Relaxed structures: Pm-3n Nb3Au(100) on Pnma Na2S5(001)

4 cells of Nb3Au(100) on 1 of Na2S5(001), with [011] along [100]; the film is strained by +2.9% and −2.3% in the plane and +0.1% along its normal. The learned potential PET-MAD placed the film on the substrate, for up to three pairs of terminations. DFT then relaxed up to 6 Å on each side of the interface, with the rest of the substrate held and the rest of the film rigid, and the same atoms of each slab alone.

The interface (20 Au, 28 Na, 60 Nb and 70 S atoms), relaxed in r2SCAN+rVV10:
178
Lattice="7.5733 0 0 0 14.3853 0 0 0 46.08" pbc="T T F"
S 5.46 10.798 6.901
S 2.061 1.227 7.462
S 2.086 5.977 7.469
Na 0.866 3.608 7.571
S 4.517 9.111 7.635
S 4.538 12.501 7.627
Na 0.005 7.285 8.716
Na 0.003 14.286 8.711
S 3.352 1.854 8.928
S 3.386 5.331 8.92
S 5.364 8.681 9.482
S 5.367 12.893 9.49
S 6.422 3.591 9.723
Na 7.219 10.787 9.685
S 2.673 3.602 9.85
Na 3.517 10.787 10.016
S 1.613 8.72 10.391
S 1.618 12.854 10.383
S 7.207 1.919 10.683
S 7.208 5.27 10.677
Na 3.778 0.035 11.296
Na 3.78 7.154 11.294
S 0.351 9.1 11.975
S 0.357 12.477 11.97
S 6.007 1.488 12.293
S 6.012 5.698 12.289
Na 4.103 3.597 12.461
S 4.867 10.789 12.635
S 1.08 10.789 12.915
Na 0.395 3.596 13.033
S 2.247 1.467 13.26
S 2.247 5.726 13.26
S 4.098 9.109 13.567
S 4.098 12.469 13.567
Na 0 0 14.21
Na 0 7.193 14.21
S 3.475 1.916 14.852
S 3.475 5.276 14.852
S 5.326 8.66 15.16
S 5.326 12.918 15.16
Na 7.179 10.789 15.387
S 6.493 3.596 15.505
S 2.707 3.596 15.784
Na 3.392 10.789 15.903
S 1.539 8.66 16.13
S 1.539 12.918 16.13
S 7.262 1.916 16.437
S 7.262 5.276 16.437
Na 3.787 0 17.08
Na 3.787 7.193 17.08
S 0.311 9.109 17.722
S 0.311 12.469 17.722
S 6.034 1.467 18.03
S 6.034 5.726 18.03
Na 4.182 3.596 18.257
S 4.867 10.789 18.375
S 1.08 10.789 18.654
Na 0.395 3.596 18.772
S 2.247 1.467 18.999
S 2.247 5.726 18.999
S 4.098 9.109 19.307
S 4.098 12.469 19.307
Na 0 0 19.949
Na 0 7.193 19.949
S 3.475 1.916 20.592
S 3.475 5.276 20.592
S 5.326 8.66 20.899
S 5.326 12.918 20.899
Na 7.179 10.789 21.127
S 6.493 3.596 21.245
S 2.689 3.608 21.518
Na 3.723 10.948 21.911
S 1.526 13.143 21.901
S 1.647 7.742 21.97
S 7.245 5.3 22.126
S 7.094 2.019 22.442
Na 3.893 0.054 22.651
S 1.596 9.644 22.794
Na 3.975 7.717 23.257
S 1.331 14.241 23.629
S 5.958 5.781 23.688
S 5.787 11.185 23.807
S 5.727 1.777 24.015
Na 3.969 3.957 24.075
Na 0.203 7.674 24.236
Na 0.109 3.934 24.836
Na 6.522 13.627 24.887
S 5.612 9.474 24.952
S 2.327 12.961 24.999
S 2.14 5.793 25.122
Na 0.865 10.651 25.146
S 0.714 0.952 26.863
S 4.254 3.697 26.908
S 0.625 8.204 26.947
S 3.519 11.289 26.891
S 4.879 0.109 27.027
S 6.724 11.826 26.996
S 4.992 7.003 27.069
Nb 2.348 6.314 27.37
Nb 5.962 9.501 27.416
Nb 2.466 13.555 27.414
Nb 6.18 2.289 27.582
Au 0.373 4.39 28.718
Nb 5.056 12.434 28.794
Nb 5.104 5.191 28.895
Nb 6.923 7.138 28.929
Nb 6.965 14.319 28.89
Nb 3.089 3.591 29.026
Au 4.045 8.083 29.049
Au 0.467 11.569 28.963
Nb 1.328 1.69 29.14
Nb 3.149 10.721 29.143
Au 4.084 0.89 29.188
Nb 1.326 8.821 29.168
Nb 6.086 2.652 30.186
Nb 2.168 6.169 30.151
Nb 6.059 9.83 30.175
Nb 2.227 13.385 30.202
Nb 1.278 3.525 31.521
Au 4.13 4.41 31.536
Nb 6.969 5.312 31.457
Nb 5.104 7.09 31.521
Nb 6.95 12.488 31.485
Au 0.302 0.787 31.563
Nb 3.17 1.709 31.641
Au 0.287 8.002 31.576
Nb 3.149 8.848 31.618
Nb 1.296 10.745 31.587
Au 4.17 11.604 31.554
Nb 5.105 14.265 31.567
Nb 5.999 2.601 32.882
Nb 2.245 6.231 32.852
Nb 5.982 9.78 32.862
Nb 2.244 13.409 32.869
Au 4.126 0.801 34.143
Nb 1.319 1.675 34.141
Nb 3.151 3.53 34.14
Au 0.339 4.397 34.143
Nb 5.106 5.271 34.141
Nb 6.938 7.126 34.14
Au 4.126 7.994 34.143
Nb 1.319 8.867 34.141
Nb 3.151 10.722 34.14
Au 0.339 11.59 34.143
Nb 5.106 12.464 34.141
Nb 6.938 14.319 34.14
Nb 6.021 2.598 35.486
Nb 2.235 6.194 35.486
Nb 6.021 9.791 35.486
Nb 2.235 13.387 35.486
Au 0.342 0.797 36.665
Nb 3.147 1.677 36.739
Nb 1.315 3.522 36.736
Au 4.129 4.394 36.665
Nb 6.933 5.273 36.739
Nb 5.102 7.119 36.736
Au 0.342 7.99 36.665
Nb 3.147 8.869 36.739
Nb 1.315 10.715 36.736
Au 4.129 11.586 36.665
Nb 6.933 12.466 36.739
Nb 5.102 14.311 36.736
Nb 6.025 2.596 38.144
Nb 2.238 6.192 38.144
Nb 6.025 9.789 38.144
Nb 2.238 13.385 38.144
Nb 1.244 1.662 39.161
Nb 3.235 3.517 39.16
Nb 5.03 5.258 39.161
Nb 7.022 7.113 39.16
Nb 1.244 8.855 39.161
Nb 3.235 10.71 39.16
Nb 5.03 12.451 39.161
Nb 7.022 14.306 39.16
Au 4.137 0.791 39.275
Au 0.35 4.388 39.275
Au 4.137 7.984 39.275
Au 0.35 11.58 39.275

The slab of Pnma Na2S5(001) alone (28 Na and 70 S atoms), relaxed in r2SCAN+rVV10:
98
Lattice="7.5733 0 0 0 14.3853 0 0 0 33.6" pbc="T T F"
S 5.46 10.798 6.609
S 2.061 1.227 7.17
S 2.086 5.977 7.177
Na 0.866 3.608 7.279
S 4.517 9.111 7.343
S 4.538 12.501 7.335
Na 0.005 7.285 8.424
Na 0.003 14.286 8.419
S 3.352 1.854 8.636
S 3.386 5.331 8.628
S 5.364 8.681 9.189
S 5.367 12.893 9.198
S 6.422 3.591 9.431
Na 7.219 10.787 9.393
S 2.673 3.602 9.558
Na 3.517 10.787 9.724
S 1.613 8.72 10.099
S 1.618 12.854 10.091
S 7.207 1.919 10.391
S 7.208 5.27 10.385
Na 3.778 0.035 11.004
Na 3.78 7.154 11.002
S 0.351 9.1 11.683
S 0.357 12.477 11.678
S 6.007 1.488 12.001
S 6.012 5.698 11.997
Na 4.103 3.597 12.169
S 4.867 10.789 12.343
S 1.08 10.789 12.623
Na 0.395 3.596 12.741
S 2.247 1.467 12.968
S 2.247 5.726 12.968
S 4.098 9.109 13.275
S 4.098 12.469 13.275
Na 0 0 13.918
Na 0 7.193 13.918
S 3.475 1.916 14.56
S 3.475 5.276 14.56
S 5.326 8.66 14.868
S 5.326 12.918 14.868
Na 7.179 10.789 15.095
S 6.493 3.596 15.213
S 2.707 3.596 15.492
Na 3.392 10.789 15.611
S 1.539 8.66 15.838
S 1.539 12.918 15.838
S 7.262 1.916 16.145
S 7.262 5.276 16.145
Na 3.787 0 16.788
Na 3.787 7.193 16.788
S 0.311 9.109 17.43
S 0.311 12.469 17.43
S 6.034 1.467 17.738
S 6.034 5.726 17.738
Na 4.182 3.596 17.965
S 4.867 10.789 18.083
S 1.08 10.789 18.362
Na 0.395 3.596 18.48
S 2.247 1.467 18.707
S 2.247 5.726 18.707
S 4.098 9.109 19.015
S 4.098 12.469 19.015
Na 0 0 19.657
Na 0 7.193 19.657
S 3.475 1.916 20.3
S 3.475 5.276 20.3
S 5.326 8.66 20.607
S 5.326 12.918 20.607
Na 7.179 10.789 20.834
S 6.493 3.596 20.953
S 2.714 3.596 21.246
Na 3.471 10.789 21.436
S 1.562 8.68 21.584
S 1.562 12.897 21.581
S 7.24 1.922 21.904
S 7.241 5.27 21.903
Na 3.799 7.239 22.595
Na 3.799 14.34 22.591
S 0.344 9.124 23.188
S 0.344 12.458 23.186
S 5.967 1.517 23.482
S 5.969 5.678 23.481
Na 4.08 3.597 23.847
S 4.892 10.794 24.018
S 1.137 10.791 24.146
Na 0.356 3.598 24.229
S 2.215 1.504 24.388
S 2.218 5.689 24.399
S 4.179 9.063 24.944
S 4.181 12.524 24.945
Na 0.004 0.085 25.176
Na 0.003 7.109 25.175
S 3.101 1.904 26.233
S 3.106 5.275 26.24
S 5.483 8.408 26.395
Na 6.692 10.791 26.358
S 5.483 13.176 26.399
S 2.172 3.589 26.981

The strained slab of Pm-3n Nb3Au(100) alone (20 Au and 60 Nb atoms), relaxed in r2SCAN+rVV10:
80
Lattice="7.5733 0 0 0 14.3853 0 0 0 25.6" pbc="T T F"
Nb 6.002 2.806 7.053
Nb 2.233 6.384 7.053
Nb 6.002 9.998 7.053
Nb 2.232 13.577 7.053
Au 4.118 0.999 8.003
Au 0.331 4.595 7.994
Au 4.118 8.191 8.003
Au 0.33 11.787 7.994
Nb 6.992 0.141 8.291
Nb 1.242 1.857 8.292
Nb 3.195 3.743 8.295
Nb 5.04 5.447 8.295
Nb 6.992 7.334 8.293
Nb 1.243 9.049 8.291
Nb 3.195 10.935 8.296
Nb 5.039 12.641 8.295
Nb 6.013 2.795 9.489
Nb 2.221 6.396 9.489
Nb 6.013 9.988 9.489
Nb 2.221 13.588 9.489
Nb 5.091 0.109 10.742
Nb 3.144 1.89 10.74
Nb 1.307 3.705 10.732
Nb 6.927 5.486 10.729
Nb 5.091 7.302 10.742
Nb 3.144 9.082 10.739
Nb 1.307 10.898 10.732
Nb 6.927 12.679 10.73
Au 0.331 1 10.858
Au 4.118 4.596 10.853
Au 0.331 8.192 10.857
Au 4.118 11.789 10.853
Nb 6.006 2.799 12.15
Nb 2.224 6.39 12.15
Nb 6.007 9.991 12.15
Nb 2.224 13.583 12.15
Nb 6.926 0.13 13.378
Au 4.114 0.997 13.382
Nb 1.308 1.871 13.38
Nb 3.139 3.726 13.378
Au 0.328 4.594 13.382
Nb 5.094 5.467 13.38
Nb 6.926 7.322 13.378
Au 4.114 8.19 13.382
Nb 1.308 9.064 13.38
Nb 3.139 10.919 13.378
Au 0.328 11.786 13.382
Nb 5.094 12.66 13.38
Nb 6.01 2.795 14.724
Nb 2.223 6.391 14.724
Nb 6.01 9.987 14.724
Nb 2.223 13.583 14.724
Au 0.331 0.994 15.904
Au 4.117 4.59 15.904
Au 0.331 8.187 15.904
Au 4.117 11.783 15.904
Nb 5.09 0.122 15.975
Nb 3.135 1.873 15.978
Nb 1.304 3.719 15.975
Nb 6.922 5.469 15.978
Nb 5.09 7.315 15.975
Nb 3.135 9.066 15.978
Nb 1.304 10.911 15.975
Nb 6.922 12.662 15.978
Nb 6.013 2.792 17.383
Nb 2.226 6.389 17.383
Nb 6.013 9.985 17.383
Nb 2.226 13.581 17.383
Nb 7.01 0.117 18.399
Nb 1.232 1.859 18.4
Nb 3.224 3.713 18.399
Nb 5.018 5.455 18.4
Nb 7.01 7.31 18.399
Nb 1.232 9.051 18.4
Nb 3.224 10.906 18.399
Nb 5.018 12.648 18.4
Au 4.125 0.988 18.514
Au 0.339 4.584 18.514
Au 4.125 8.18 18.514
Au 0.339 11.777 18.514

The interface (20 Au, 28 Na, 60 Nb and 70 S atoms), relaxed in r2SCAN+rVV10:
178
Lattice="7.5733 0 0 0 14.3853 0 0 0 48" pbc="T T F"
S 6.411 3.549 6.999
S 7.312 5.215 7.811
S 7.105 1.834 7.926
Na 4.042 0.124 9.153
S 6.215 5.837 9.43
S 6.107 1.645 9.738
Na 4.272 3.897 9.816
S 4.963 10.632 9.839
Na 0.413 3.736 10.258
S 2.199 1.521 10.538
S 2.305 5.784 10.636
S 4.233 8.956 10.752
S 4.091 12.281 10.785
Na 7.554 7.168 11.514
Na 7.541 0.08 11.626
S 3.457 1.924 12.138
S 3.477 5.304 12.238
S 5.286 12.89 12.355
S 5.333 8.654 12.473
Na 7.158 10.78 12.74
S 6.526 3.622 12.806
S 2.708 3.581 13.124
Na 3.413 10.73 13.17
S 1.521 8.677 13.416
S 1.525 12.882 13.409
S 7.269 5.306 13.749
S 7.273 1.931 13.763
Na 3.787 0 14.391
Na 3.787 7.193 14.391
S 0.311 9.109 15.034
S 0.311 12.469 15.034
S 6.034 1.467 15.341
S 6.034 5.726 15.341
Na 4.182 3.596 15.568
S 4.867 10.789 15.686
S 1.08 10.789 15.966
Na 0.395 3.596 16.084
S 2.247 1.467 16.311
S 2.247 5.726 16.311
S 4.098 9.109 16.619
S 4.098 12.469 16.619
Na 0 0 17.261
Na 0 7.193 17.261
S 3.475 1.916 17.903
S 3.475 5.276 17.903
S 5.326 8.66 18.211
S 5.326 12.918 18.211
Na 7.179 10.789 18.438
S 6.493 3.596 18.556
S 2.707 3.596 18.836
Na 3.392 10.789 18.954
S 1.539 8.66 19.181
S 1.539 12.918 19.181
S 7.262 1.916 19.489
S 7.262 5.276 19.489
Na 3.787 0 20.131
Na 3.787 7.193 20.131
S 0.311 9.109 20.773
S 0.311 12.469 20.773
S 6.034 1.467 21.081
S 6.034 5.726 21.081
Na 4.182 3.596 21.308
S 4.867 10.789 21.426
S 1.08 10.789 21.706
Na 0.395 3.596 21.824
S 2.247 1.467 22.051
S 2.247 5.726 22.051
S 4.098 9.109 22.358
S 4.098 12.469 22.358
Na 0 0 23.001
Na 0 7.193 23.001
S 3.517 1.883 23.605
S 3.539 5.301 23.585
S 5.378 12.909 23.936
S 5.279 8.769 24.033
S 6.529 3.604 24.103
S 2.817 3.593 24.546
Na 3.312 10.794 24.821
Na 7.174 10.833 24.823
S 7.532 2.056 25.058
S 6.641 5.406 25.065
S 1.407 8.727 25.372
S 1.554 12.779 25.719
Na 3.813 14.289 25.724
Na 3.825 7.259 25.888
S 6.27 1.02 26.399
Na 4.93 3.666 26.36
S 7.342 8.573 26.672
Na 1.527 2.721 27.192
S 2.706 5.225 27.364
Na 0.279 6.082 27.36
S 1.905 13.578 27.651
S 3.842 2.301 28.618
S 5.285 13.556 28.555
S 5.316 7.218 28.663
S 1.606 10.385 28.711
Nb 6.192 1.477 28.845
S 6.506 4.144 28.758
Nb 4.129 4.949 29.186
Nb 7.279 8.771 29.196
Nb 3.307 12.181 29.179
S 0.817 1.775 29.699
Au 1.61 6.94 30.535
Au 5.374 10.412 30.552
Nb 4.436 0.461 30.668
Nb 6.408 6.052 30.725
Au 1.623 13.889 30.712
Nb 0.75 4.235 30.775
Nb 2.617 9.617 30.838
Nb 6.263 13.095 30.762
Nb 2.771 2.519 30.902
Nb 4.41 7.738 30.866
Nb 0.527 11.213 30.861
Au 5.528 3.249 31.056
Nb 3.471 5.107 31.85
Nb 7.326 1.328 31.913
Nb 7.355 8.678 31.904
Nb 3.496 12.224 31.865
Nb 0.722 5.951 33.181
Nb 2.603 0.534 33.304
Au 1.573 3.236 33.334
Au 5.45 6.837 33.317
Nb 2.59 7.795 33.322
Nb 4.455 9.551 33.308
Nb 6.358 11.347 33.314
Nb 0.633 13.198 33.32
Au 5.387 14.063 33.281
Nb 4.423 2.366 33.388
Nb 6.424 4.164 33.414
Au 1.636 10.49 33.362
Nb 7.264 1.471 34.642
Nb 3.501 5.05 34.641
Nb 7.279 8.676 34.614
Nb 3.519 12.262 34.621
Nb 4.423 0.547 35.902
Nb 2.592 2.402 35.903
Au 5.398 3.276 35.905
Nb 0.637 4.143 35.902
Nb 6.378 5.998 35.903
Au 1.612 6.872 35.905
Nb 4.423 7.74 35.902
Nb 2.592 9.595 35.903
Au 5.398 10.468 35.905
Nb 0.637 11.336 35.902
Nb 6.378 13.191 35.903
Au 1.612 14.065 35.905
Nb 7.294 1.479 37.248
Nb 3.507 5.075 37.248
Nb 7.294 8.671 37.248
Nb 3.507 12.268 37.248
Au 1.615 3.279 38.427
Au 5.401 6.875 38.427
Au 1.615 10.472 38.427
Au 5.401 14.068 38.427
Nb 2.588 0.554 38.498
Nb 4.419 2.4 38.501
Nb 6.374 4.151 38.498
Nb 0.632 5.996 38.501
Nb 2.588 7.747 38.498
Nb 4.419 9.593 38.501
Nb 6.374 11.343 38.498
Nb 0.632 13.189 38.501
Nb 7.297 1.481 39.906
Nb 3.51 5.077 39.906
Nb 7.297 8.674 39.906
Nb 3.51 12.27 39.906
Nb 4.508 0.56 40.922
Nb 2.516 2.414 40.923
Nb 0.721 4.156 40.922
Nb 6.302 6.011 40.923
Nb 4.508 7.752 40.922
Nb 2.516 9.607 40.923
Nb 0.721 11.349 40.922
Nb 6.302 13.203 40.923
Au 5.409 3.285 41.037
Au 1.623 6.882 41.037
Au 5.409 10.478 41.037
Au 1.623 14.074 41.037

The slab of Pnma Na2S5(001) alone (28 Na and 70 S atoms), relaxed in r2SCAN+rVV10:
98
Lattice="7.5733 0 0 0 14.3853 0 0 0 38.4" pbc="T T F"
S 6.411 3.549 7.496
S 7.312 5.215 8.308
S 7.105 1.834 8.423
Na 4.042 0.124 9.65
S 6.215 5.837 9.928
S 6.107 1.645 10.236
Na 4.272 3.897 10.313
S 4.963 10.632 10.336
Na 0.413 3.736 10.755
S 2.199 1.521 11.035
S 2.305 5.784 11.133
S 4.233 8.956 11.249
S 4.091 12.281 11.282
Na 7.554 7.168 12.011
Na 7.541 0.08 12.123
S 3.457 1.924 12.635
S 3.477 5.304 12.736
S 5.286 12.89 12.852
S 5.333 8.654 12.971
Na 7.158 10.78 13.237
S 6.526 3.622 13.303
S 2.708 3.581 13.621
Na 3.413 10.73 13.667
S 1.521 8.677 13.913
S 1.525 12.882 13.906
S 7.269 5.306 14.246
S 7.273 1.931 14.261
Na 3.787 0 14.889
Na 3.787 7.193 14.889
S 0.311 9.109 15.531
S 0.311 12.469 15.531
S 6.034 1.467 15.838
S 6.034 5.726 15.838
Na 4.182 3.596 16.066
S 4.867 10.789 16.184
S 1.08 10.789 16.463
Na 0.395 3.596 16.581
S 2.247 1.467 16.808
S 2.247 5.726 16.808
S 4.098 9.109 17.116
S 4.098 12.469 17.116
Na 0 0 17.758
Na 0 7.193 17.758
S 3.475 1.916 18.401
S 3.475 5.276 18.401
S 5.326 8.66 18.708
S 5.326 12.918 18.708
Na 7.179 10.789 18.935
S 6.493 3.596 19.053
S 2.707 3.596 19.333
Na 3.392 10.789 19.451
S 1.539 8.66 19.678
S 1.539 12.918 19.678
S 7.262 1.916 19.986
S 7.262 5.276 19.986
Na 3.787 0 20.628
Na 3.787 7.193 20.628
S 0.311 9.109 21.27
S 0.311 12.469 21.27
S 6.034 1.467 21.578
S 6.034 5.726 21.578
Na 4.182 3.596 21.805
S 4.867 10.789 21.923
S 1.08 10.789 22.203
Na 0.395 3.596 22.321
S 2.247 1.467 22.548
S 2.247 5.726 22.548
S 4.098 9.109 22.856
S 4.098 12.469 22.856
Na 0 0 23.498
Na 0 7.193 23.498
S 3.494 1.901 24.137
S 3.507 5.249 24.118
S 5.32 8.694 24.477
S 5.316 12.912 24.467
Na 7.206 10.847 24.722
S 6.513 3.615 24.763
S 2.74 3.576 25.086
Na 3.378 10.806 25.192
S 1.545 12.925 25.414
S 1.517 8.69 25.503
S 7.295 1.917 25.669
S 7.267 5.269 25.757
Na 3.754 7.092 26.282
Na 3.765 0.038 26.381
S 0.319 9.279 27.09
S 0.448 12.608 27.147
S 6.092 1.395 27.243
S 5.982 5.656 27.345
Na 4.202 3.451 27.62
S 1.199 10.929 28.03
S 2.29 5.546 28.145
Na 0.449 3.293 28.166
S 2.412 1.38 28.425
Na 0.223 7.078 28.791
S 3.331 5.353 29.947
S 3.54 1.996 30.048
S 2.617 3.643 30.864

The interface (20 Au, 28 Na, 60 Nb and 70 S atoms), relaxed in r2SCAN+rVV10:
178
Lattice="7.5733 0 0 0 14.3853 0 0 0 46.08" pbc="T T F"
Na 3.071 3.6 6.807
S 5.478 10.797 6.97
S 2.154 1.233 7.573
S 2.185 5.976 7.582
S 4.526 9.113 7.698
S 4.548 12.499 7.689
Na 0.01 0 8.803
Na 0.013 7.182 8.803
S 3.368 1.873 9.108
S 3.393 5.321 9.114
S 5.379 8.656 9.533
S 5.38 12.914 9.542
Na 7.224 10.786 9.741
S 6.439 3.591 9.841
S 2.614 3.601 10.028
Na 3.527 10.786 10.075
S 1.61 8.715 10.46
S 1.615 12.856 10.453
S 7.204 1.936 10.811
S 7.207 5.253 10.805
Na 3.791 0.011 11.408
Na 3.795 7.181 11.411
S 0.36 12.475 12.046
S 0.353 9.102 12.05
S 6 1.474 12.414
S 6.004 5.711 12.411
Na 4.129 3.596 12.557
S 4.867 10.789 12.721
S 1.08 10.789 13
Na 0.395 3.596 13.118
S 2.247 1.467 13.345
S 2.247 5.726 13.345
S 4.098 9.109 13.653
S 4.098 12.469 13.653
Na 0 0 14.295
Na 0 7.193 14.295
S 3.475 1.916 14.938
S 3.475 5.276 14.938
S 5.326 8.66 15.245
S 5.326 12.918 15.245
Na 7.179 10.789 15.472
S 6.493 3.596 15.591
S 2.707 3.596 15.87
Na 3.392 10.789 15.988
S 1.539 8.66 16.215
S 1.539 12.918 16.215
S 7.262 1.916 16.523
S 7.262 5.276 16.523
Na 3.787 0 17.165
Na 3.787 7.193 17.165
S 0.311 9.109 17.808
S 0.311 12.469 17.808
S 6.034 1.467 18.115
S 6.034 5.726 18.115
Na 4.182 3.596 18.342
S 4.867 10.789 18.46
S 1.08 10.789 18.74
Na 0.395 3.596 18.858
S 2.247 1.467 19.085
S 2.247 5.726 19.085
S 4.098 9.109 19.393
S 4.098 12.469 19.393
Na 0 0 20.035
Na 0 7.193 20.035
S 3.475 1.916 20.677
S 3.475 5.276 20.677
S 5.326 8.66 20.985
S 5.326 12.918 20.985
Na 7.179 10.789 21.212
S 6.493 3.596 21.33
S 2.718 3.598 21.639
S 1.609 12.719 21.938
S 1.597 8.539 21.957
Na 3.628 10.767 22.007
S 7.317 1.876 22.112
S 7.146 5.269 22.389
Na 3.869 7.247 22.83
Na 3.658 14.274 22.94
S 6.104 1.185 23.623
S 0.44 9.008 23.605
S 0.799 12.366 23.8
S 5.805 5.598 23.966
S 5.461 10.941 24.096
Na 4.274 3.189 24.33
Na 0.151 3.324 24.421
S 1.485 10.575 24.544
S 4.745 12.676 24.978
S 2.15 1.708 25.309
Na 0.14 6.927 25.657
Na 0.117 14.329 25.686
Na 3.859 10.287 26.051
S 0.098 4.342 26.88
S 4.028 4.287 26.902
S 2.55 7.96 26.887
S 5.447 1.226 27.035
S 6.973 11.793 27.029
S 5.933 8.706 27.069
S 2.514 13.164 27.073
Nb 1.952 2.773 27.391
Nb 4.977 13.249 27.425
Nb 0.799 9.791 27.619
Nb 4.668 6.572 27.699
Nb 5.937 3.632 28.717
Au 7.065 0.865 28.946
Au 3.076 11.515 28.905
Nb 3.99 8.822 29.026
Nb 4.148 1.669 29.117
Nb 0.334 5.183 29.148
Nb 5.962 10.678 29.055
Nb 0.301 12.563 29.149
Nb 2.281 14.37 29.132
Au 3.179 4.457 29.247
Nb 2.047 7.167 29.204
Au 6.878 7.872 29.182
Nb 1.227 2.647 30.23
Nb 1.192 9.812 30.207
Nb 5.023 6.186 30.315
Nb 4.999 13.385 30.255
Nb 5.922 1.706 31.515
Nb 4.058 10.754 31.513
Au 6.825 4.388 31.609
Au 3.133 8.015 31.634
Nb 5.901 8.925 31.646
Au 6.91 11.593 31.621
Nb 2.157 12.532 31.581
Nb 0.276 14.337 31.625
Au 3.111 0.849 31.679
Nb 4.062 3.509 31.683
Nb 2.116 5.299 31.673
Nb 0.282 7.158 31.696
Nb 1.194 2.622 32.938
Nb 4.997 6.231 32.97
Nb 1.214 9.8 32.957
Nb 5.022 13.399 32.956
Au 6.889 0.823 34.214
Nb 4.082 1.696 34.212
Nb 5.914 3.551 34.211
Au 3.102 4.419 34.214
Nb 0.295 5.292 34.212
Nb 2.127 7.147 34.211
Au 6.889 8.015 34.214
Nb 4.082 8.889 34.212
Nb 5.914 10.744 34.211
Au 3.102 11.611 34.214
Nb 0.295 12.485 34.212
Nb 2.127 14.34 34.211
Nb 1.211 2.62 35.557
Nb 4.997 6.216 35.557
Nb 1.211 9.812 35.557
Nb 4.997 13.409 35.557
Au 3.105 0.819 36.736
Au 6.892 4.415 36.736
Au 3.105 8.012 36.736
Au 6.892 11.608 36.736
Nb 5.91 1.698 36.81
Nb 4.078 3.544 36.808
Nb 2.123 5.294 36.81
Nb 0.291 7.14 36.808
Nb 5.91 8.891 36.81
Nb 4.078 10.736 36.808
Nb 2.123 12.487 36.81
Nb 0.291 14.333 36.808
Nb 1.214 2.617 38.215
Nb 5.001 6.214 38.215
Nb 1.214 9.81 38.215
Nb 5.001 13.406 38.215
Nb 4.006 1.684 39.233
Nb 5.998 3.538 39.231
Nb 0.22 5.28 39.233
Nb 2.212 7.135 39.231
Nb 4.006 8.876 39.233
Nb 5.998 10.731 39.231
Nb 0.22 12.473 39.233
Nb 2.212 14.327 39.231
Au 6.9 0.813 39.346
Au 3.113 4.409 39.346
Au 6.9 8.005 39.346
Au 3.113 11.602 39.346

The slab of Pnma Na2S5(001) alone (28 Na and 70 S atoms), relaxed in r2SCAN+rVV10:
98
Lattice="7.5733 0 0 0 14.3853 0 0 0 34.56" pbc="T T F"
Na 3.071 3.6 6.921
S 5.478 10.797 7.083
S 2.154 1.233 7.687
S 2.185 5.976 7.696
S 4.526 9.113 7.811
S 4.548 12.499 7.802
Na 0.01 0 8.916
Na 0.013 7.182 8.917
S 3.368 1.873 9.221
S 3.393 5.321 9.228
S 5.379 8.656 9.646
S 5.38 12.914 9.656
Na 7.224 10.786 9.854
S 6.439 3.591 9.955
S 2.614 3.601 10.142
Na 3.527 10.786 10.189
S 1.61 8.715 10.573
S 1.615 12.856 10.567
S 7.204 1.936 10.924
S 7.207 5.253 10.919
Na 3.791 0.011 11.521
Na 3.795 7.181 11.525
S 0.353 9.102 12.164
S 0.36 12.475 12.159
S 6 1.474 12.527
S 6.004 5.711 12.524
Na 4.129 3.596 12.67
S 4.867 10.789 12.834
S 1.08 10.789 13.114
Na 0.395 3.596 13.232
S 2.247 1.467 13.459
S 2.247 5.726 13.459
S 4.098 9.109 13.767
S 4.098 12.469 13.767
Na 0 0 14.409
Na 0 7.193 14.409
S 3.475 1.916 15.051
S 3.475 5.276 15.051
S 5.326 8.66 15.359
S 5.326 12.918 15.359
Na 7.179 10.789 15.586
S 6.493 3.596 15.704
S 2.707 3.596 15.983
Na 3.392 10.789 16.102
S 1.539 8.66 16.329
S 1.539 12.918 16.329
S 7.262 1.916 16.636
S 7.262 5.276 16.636
Na 3.787 0 17.279
Na 3.787 7.193 17.279
S 0.311 9.109 17.921
S 0.311 12.469 17.921
S 6.034 1.467 18.229
S 6.034 5.726 18.229
Na 4.182 3.596 18.456
S 4.867 10.789 18.574
S 1.08 10.789 18.853
Na 0.395 3.596 18.971
S 2.247 1.467 19.198
S 2.247 5.726 19.198
S 4.098 9.109 19.506
S 4.098 12.469 19.506
Na 0 0 20.148
Na 0 7.193 20.148
S 3.475 1.916 20.791
S 3.475 5.276 20.791
S 5.326 8.66 21.098
S 5.326 12.918 21.098
Na 7.179 10.789 21.326
S 6.493 3.596 21.444
S 2.712 3.596 21.737
Na 3.443 10.788 21.91
S 1.568 8.664 22.038
S 1.569 12.913 22.035
S 7.235 1.923 22.405
S 7.235 5.269 22.404
Na 3.779 14.368 23.047
Na 3.78 7.21 23.05
S 0.35 9.136 23.639
S 0.351 12.444 23.637
S 5.962 1.515 23.984
S 5.963 5.677 23.985
Na 4.068 3.596 24.349
S 4.962 10.793 24.425
S 1.14 10.791 24.593
Na 0.349 3.596 24.74
S 2.202 1.484 24.928
S 2.204 5.708 24.93
S 4.179 9.087 25.354
S 4.173 12.497 25.352
Na 7.565 7.205 25.648
Na 7.563 14.373 25.648
S 3.128 1.907 26.745
S 3.131 5.281 26.747
S 5.41 8.421 26.867
S 5.4 13.168 26.865
S 2.212 3.595 27.507
Na 4.532 10.793 27.689
